Relaxed structures from a DFT study of the aqueous equilibrium [Co(H2O)6]²⁺ + C5H5N ⇌ [Co(C5H5N)(H2O)5]²⁺ + H2O; ligand, in any protonation state: pyridine

They can include metastable forms and fragments. Learned potentials proposed many of the starting structures.

A dissolved species (5 C, 1 Co, 15 H, 1 N and 5 O atoms, charge +2, quartet), relaxed in B3LYP-D4 in a continuum of water:
27
pbc="F F F"
Co 0.056 -0.558 -1.084
C -1.242 0.901 1.23
C -1.363 1.567 2.447
C -0.223 1.738 3.236
C 0.996 1.234 2.777
C 1.031 0.581 1.547
N -0.067 0.417 0.786
H -2.11 0.745 0.586
H -2.337 1.942 2.764
H -0.284 2.256 4.196
H 1.913 1.343 3.358
H 1.965 0.172 1.156
O -1.188 0.809 -2.15
O 0.222 -1.503 -3.013
O -1.696 -1.715 -0.679
O 1.818 0.492 -1.648
O 1.215 -2.164 -0.276
H -1.661 1.48 -1.633
H -0.748 1.295 -2.866
H -0.623 -1.703 -3.446
H 0.711 -2.342 -3.009
H -1.917 -1.861 0.255
H -2.509 -1.373 -1.085
H 2.11 0.326 -2.559
H 2.606 0.366 -1.095
H 1.16 -2.306 0.683
H 2.163 -2.136 -0.479

A dissolved species (5 C, 1 Co, 13 H, 1 N and 4 O atoms, charge +2, quartet), relaxed in B3LYP-D4 in a continuum of water:
24
pbc="F F F"
Co -0.675 0.532 -1.084
C 1.535 0.076 0.858
C 2.167 -0.393 2.006
C 1.45 -1.213 2.882
C 0.124 -1.532 2.58
C -0.44 -1.019 1.416
N 0.255 -0.232 0.571
H 2.057 0.715 0.144
H 3.203 -0.117 2.204
H 1.92 -1.598 3.79
H -0.473 -2.168 3.235
H -1.475 -1.237 1.143
O -2.416 1.154 -0.13
O -1.734 -0.675 -2.357
O 1.06 -0.119 -2.249
O -0.101 2.376 -1.755
H -3.002 1.752 -0.623
H -2.304 1.559 0.746
H -1.288 -1.43 -2.775
H -2.61 -0.987 -2.075
H 1.359 -1.022 -2.055
H 0.93 -0.096 -3.211
H 0.823 2.517 -2.022
H -0.365 3.158 -1.241

A dissolved species (5 C, 1 Co, 15 H, 1 N and 5 O atoms, charge +2, quartet), relaxed in B3LYP-D4 in a continuum of water:
27
pbc="F F F"
Co -1.049 -0.495 0.177
C 1.036 1.318 -1.046
C 2.28 1.893 -1.292
C 3.384 1.446 -0.562
C 3.201 0.439 0.388
C 1.923 -0.083 0.573
N 0.859 0.348 -0.129
H 0.149 1.642 -1.594
H 2.374 2.677 -2.046
H 4.374 1.877 -0.732
H 4.033 0.057 0.981
H 1.74 -0.871 1.307
O -1.912 1.471 0.155
O -0.721 -0.459 2.291
O -1.446 -0.682 -1.907
O -0.425 -2.536 0.232
O -3.021 -1.246 0.566
H -0.479 0.402 2.668
H -1.497 0.147 -2.409
H -3.058 -2.19 0.789
H -2.852 1.499 0.398
H 0.477 -2.712 0.545
H -2.253 -1.173 -2.131
H -1.473 -0.772 2.82
H -0.498 -3 -0.618
H -1.478 2.126 0.725
H -3.668 -1.123 -0.148

A dissolved species (5 C, 1 Co, 15 H, 1 N and 5 O atoms, charge +2, quartet), relaxed in B3LYP-D4 in a continuum of water:
27
pbc="F F F"
Co 0.076 -0.61 -1.048
C 0.128 1.747 0.837
C 0.065 2.467 2.027
C -0.18 1.778 3.217
C -0.353 0.393 3.171
C -0.275 -0.252 1.939
N -0.039 0.412 0.792
H 0.316 2.248 -0.115
H 0.208 3.549 2.013
H -0.236 2.314 4.168
H -0.545 -0.188 4.075
H -0.406 -1.333 1.862
O -1.193 0.821 -2.011
O 0.206 -1.634 -2.931
O -1.644 -1.767 -0.504
O 1.757 0.476 -1.791
O 1.269 -2.233 -0.352
H -1.826 1.29 -1.443
H -0.726 1.514 -2.505
H -0.276 -1.211 -3.66
H -0.093 -2.558 -2.927
H -2.413 -1.261 -0.195
H -1.98 -2.34 -1.213
H 2.45 -0.07 -2.196
H 2.217 1.069 -1.175
H 1.296 -2.396 0.605
H 2.196 -2.225 -0.64

A dissolved species with 12 outer waters (5 C, 1 Co, 39 H, 1 N and 17 O atoms, charge +2, quartet), relaxed in B3LYP-D4 in a continuum of water:
63
pbc="F F F"
Co 0.121 0.235 0.123
C 0.016 2.906 1.585
C -0.056 3.809 2.644
C -0.136 3.312 3.947
C -0.135 1.929 4.141
C -0.056 1.096 3.026
N 0.011 1.575 1.772
H 0.078 3.254 0.554
H -0.049 4.881 2.442
H -0.196 3.993 4.799
H -0.191 1.493 5.14
H -0.049 0.011 3.135
O -1.252 1.435 -1.018
O 0.266 -1.163 -1.527
O -1.534 -0.909 0.925
O 1.753 1.366 -0.759
O 1.504 -0.966 1.192
H -1.977 1.837 -0.464
H -0.783 2.19 -1.454
H -0.464 -1.018 -2.169
H 0.201 -2.119 -1.242
H -2.144 -0.399 1.508
H -2.117 -1.324 0.227
H 2.212 0.799 -1.426
H 2.444 1.545 -0.07
H 1.131 -1.806 1.537
H 2.377 -1.16 0.776
O 0.388 3.353 -2.048
H 0.537 3.306 -3.005
H 1.062 2.753 -1.649
O 3.958 -1.083 0.009
H 3.697 -0.987 -0.941
H 4.595 -1.812 0.052
O 2.794 -0.555 -2.374
H 1.889 -0.933 -2.286
H 3.025 -0.544 -3.333
O -3.139 -1.974 -0.935
H -2.865 -1.475 -1.735
H -2.914 -2.91 -1.129
O -2.006 -0.375 -2.885
H -2.202 -0.067 -3.782
H -1.863 0.429 -2.327
O -0.147 -3.018 1.926
H -0.384 -3.421 2.775
H -0.812 -2.31 1.743
O 0.156 -3.725 -0.741
H 0.065 -3.643 0.233
H -0.702 -4.1 -1.038
O 3.77 1.499 1.057
H 3.416 1.441 1.957
H 3.996 0.573 0.815
O 3.548 -0.488 -5.02
H 3.369 -1.312 -5.501
H 3.095 0.197 -5.537
O -3.25 0.57 2.51
H -2.88 0.852 3.362
H -4.112 0.178 2.721
O -3.207 2.473 0.504
H -2.898 3.311 0.88
H -3.262 1.857 1.271
O -2.388 -4.626 -1.506
H -2.529 -4.913 -2.423
H -2.776 -5.328 -0.96
